Relaxed crystal structures

PbCeBr6 (P-31c), relaxed in r2SCAN+rVV10:
{"group": "P-31c", "cell": {"a": 6.996, "c": 13.119}, "sites": [["Pb", "2b", 0, 0, 0], ["Ce", "2c", "1/3", "2/3", 0.25], ["Br", "12i", -0.0049, 0.3518, 0.1288]]}

Pb2PdBr6 (P21/c), relaxed in r2SCAN+rVV10:
{"group": "P2_1/c", "cell": {"a": 10.276, "b": 7.501, "c": 8.189, "beta": 112.69}, "sites": [["Pd", "2a", 0, 0, 0], ["Pb", "4e", 0.3455, 0.1988, 0.93], ["Br", "4e", 0.1126, 0.2927, 0.0529], ["Br", "4e", 0.1866, 0.8737, 0.9188], ["Br", "4e", 0.4625, 0.5396, 0.2225]]}

PbHg2Br2 (Pnma), relaxed in r2SCAN+rVV10:
{"group": "Pnma", "cell": {"a": 7.967, "b": 4.547, "c": 16.745}, "sites": [["Pb", "4c", 0.2375, 0.25, 0.0464], ["Br", "4c", 0.639, 0.25, 0.055], ["Br", "4c", 0.008, 0.25, 0.9039], ["Hg", "4c", 0.1879, 0.25, 0.2482], ["Hg", "4c", 0.4419, 0.75, 0.1917]]}

Pb3Hg2Br6 (C2/m), relaxed in r2SCAN+rVV10:
{"group": "C2/m", "cell": {"a": 18.316, "b": 4.426, "c": 8.406, "beta": 98.26}, "sites": [["Pb", "2a", 0, 0, 0], ["Pb", "4i", 0.3015, 0, 0.2723], ["Br", "4i", 0.2995, 0, 0.6593], ["Br", "4i", 0.4968, 0, 0.2428], ["Br", "4i", 0.834, 0, 1.0205], ["Hg", "4i", 0.912, 0, 0.4798]]}

Pb5Hg2Br10 (Amm2), relaxed in r2SCAN+rVV10:
{"group": "Amm2", "cell": {"a": 4.516, "b": 27.987, "c": 8.243}, "sites": [["Pb", "2a", 0, 0, 0], ["Pb", "4e", 0.5, 0.1309, 0.3385], ["Pb", "4d", 0, 0.1942, 0.8475], ["Hg", "4d", 0, 0.0579, 0.5117], ["Br", "2b", 0.5, 0, 0.2439], ["Br", "2b", 0.5, 0, 0.7564], ["Br", "4d", 0, 0.1069, 0.0801], ["Br", "4e", 0.5, 0.1333, 0.7322], ["Br", "4d", 0, 0.1937, 0.4505], ["Br", "4e", 0.5, 0.2159, 0.1081]]}

PbHg3Br5 (I4/mmm), relaxed in r2SCAN+rVV10:
{"group": "I4/mmm", "cell": {"a": 4.715, "c": 49.419}, "sites": [["Pb", "4e", 0, 0, 0.21], ["Hg", "4e", 0, 0, 0.0261], ["Hg", "4e", 0, 0, 0.3612], ["Hg", "4e", 0, 0, 0.4133], ["Br", "4d", 0, 0.5, 0.25], ["Br", "4e", 0, 0, 0.078], ["Br", "4e", 0, 0, 0.1498], ["Br", "4e", 0, 0, 0.3081], ["Br", "4e", 0, 0, 0.465]]}

PbBr2 (P4/nmm), relaxed in r2SCAN+rVV10:
{"group": "P4/nmm", "origin": 2, "cell": {"a": 4.819, "c": 7.834}, "sites": [["Pb", "2c", 0.25, 0.25, 0.2435], ["Br", "2a", 0.75, 0.25, 0], ["Br", "2c", 0.25, 0.25, 0.6353]]}

Pb4Hg3Br10 (I422), relaxed in r2SCAN+rVV10:
{"group": "I422", "cell": {"a": 8.513, "c": 14.89}, "sites": [["Pb", "8j", 0.1583, 0.6583, 0.25], ["Hg", "4e", 0, 0, 0.0858], ["Hg", "2b", 0, 0, 0.5], ["Br", "4e", 0, 0, 0.2648], ["Br", "16k", 0.3397, 0.8559, 0.1215]]}

PbAu2Br4 (P-1), relaxed in r2SCAN+rVV10:
{"group": "P-1", "cell": {"a": 7.981, "b": 4.267, "c": 13.066, "alpha": 87.85, "beta": 93, "gamma": 90.91}, "sites": [["Pb", "2i", 0.2443, 0.2538, 0.0192], ["Au", "1h", 0.5, 0.5, 0.5], ["Au", "1g", 0, 0.5, 0.5], ["Au", "2i", 0.749, -0.0025, 0.5026], ["Br", "2i", 0.6167, 0.2253, 0.1126], ["Br", "2i", 0.9527, 0.2604, 0.8674], ["Br", "2i", 0.3633, 0.2707, 0.3428], ["Br", "2i", 0.8608, 0.2623, 0.3477]]}

Pb3HgBr6 (P21/m), relaxed in r2SCAN+rVV10:
{"group": "P2_1/m", "cell": {"a": 8.088, "b": 4.612, "c": 16.561, "beta": 94.53}, "sites": [["Pb", "2e", 0.2425, 0.25, 0.0512], ["Pb", "2e", 0.7715, 0.25, 0.244], ["Pb", "2e", 0.3203, 0.75, 0.3456], ["Hg", "2e", 0.1524, 0.25, 0.4716], ["Br", "2e", 0.6489, 0.25, 0.0499], ["Br", "2e", 1.0011, 0.25, 0.9065], ["Br", "2e", 0.1821, 0.25, 0.2438], ["Br", "2e", 0.5754, 0.25, 0.3938], ["Br", "2e", 0.9164, 0.75, 0.3399], ["Br", "2e", 0.5147, 0.75, 0.2016]]}

Pb3HgBr6 (P21/m), relaxed in r2SCAN+rVV10:
{"group": "P2_1/m", "cell": {"a": 8.079, "b": 4.644, "c": 16.917, "beta": 100.45}, "sites": [["Pb", "2e", 0.7842, 0.25, 0.0488], ["Pb", "2e", 0.3742, 0.25, 0.2491], ["Pb", "2e", 0.8773, 0.75, 0.3369], ["Hg", "2e", 0.1306, 0.25, 0.4646], ["Br", "2e", 0.378, 0.25, 0.0511], ["Br", "2e", 0.9505, 0.25, 0.9082], ["Br", "2e", 0.9706, 0.25, 0.2413], ["Br", "2e", 0.6581, 0.25, 0.3879], ["Br", "2e", 0.2928, 0.75, 0.3492], ["Br", "2e", 0.6044, 0.75, 0.1977]]}

Pb3HgBr6 (P21/m), relaxed in r2SCAN:
{"group": "P2_1/m", "cell": {"a": 8.257, "b": 4.616, "c": 17.536, "beta": 91.44}, "sites": [["Pb", "2e", 0.2346, 0.25, 0.0418], ["Pb", "2e", 0.7362, 0.25, 0.2483], ["Pb", "2e", 0.2769, 0.75, 0.3266], ["Hg", "2e", 0.1143, 0.25, 0.4651], ["Br", "2e", 0.6432, 0.25, 0.0515], ["Br", "2e", 0.0053, 0.25, 0.9122], ["Br", "2e", 0.1467, 0.25, 0.235], ["Br", "2e", 0.5197, 0.25, 0.3787], ["Br", "2e", 0.8745, 0.75, 0.3383], ["Br", "2e", 0.4945, 0.75, 0.1983]]}

Pb3HgBr6 (P-3m1), relaxed in r2SCAN+rVV10:
{"group": "P-3m1", "cell": {"a": 4.396, "c": 41.859}, "sites": [["Pb", "2c", 0, 0, 0.1244], ["Pb", "2c", 0, 0, 0.2745], ["Pb", "2c", 0, 0, 0.4248], ["Hg", "2d", "1/3", "2/3", 0.0207], ["Br", "2d", "1/3", "2/3", 0.1643], ["Br", "2d", "1/3", "2/3", 0.3146], ["Br", "2d", "1/3", "2/3", 0.4649], ["Br", "2d", "1/3", "2/3", 0.9158], ["Br", "2d", "1/3", "2/3", 0.7655], ["Br", "2d", "1/3", "2/3", 0.6152]]}

Pb3HgBr6 (C2/m), relaxed in r2SCAN+rVV10:
{"group": "C2/m", "cell": {"a": 33.547, "b": 4.506, "c": 8.301, "beta": 93.79}, "sites": [["Pb", "4i", 0.7741, 0, 0.2393], ["Pb", "4i", 0.8753, 0, 0.7453], ["Pb", "4i", 0.4193, 0, 0.2814], ["Hg", "4i", 0.9868, 0, 0.1669], ["Br", "4i", 0.7762, 0, 0.6471], ["Br", "4i", 0.7049, 0, 1.004], ["Br", "4i", 0.8704, 0, 0.1456], ["Br", "4i", 0.9422, 0, 0.5354], ["Br", "4i", 0.4275, 0, 0.8863], ["Br", "4i", 0.3504, 0, 0.4929]]}
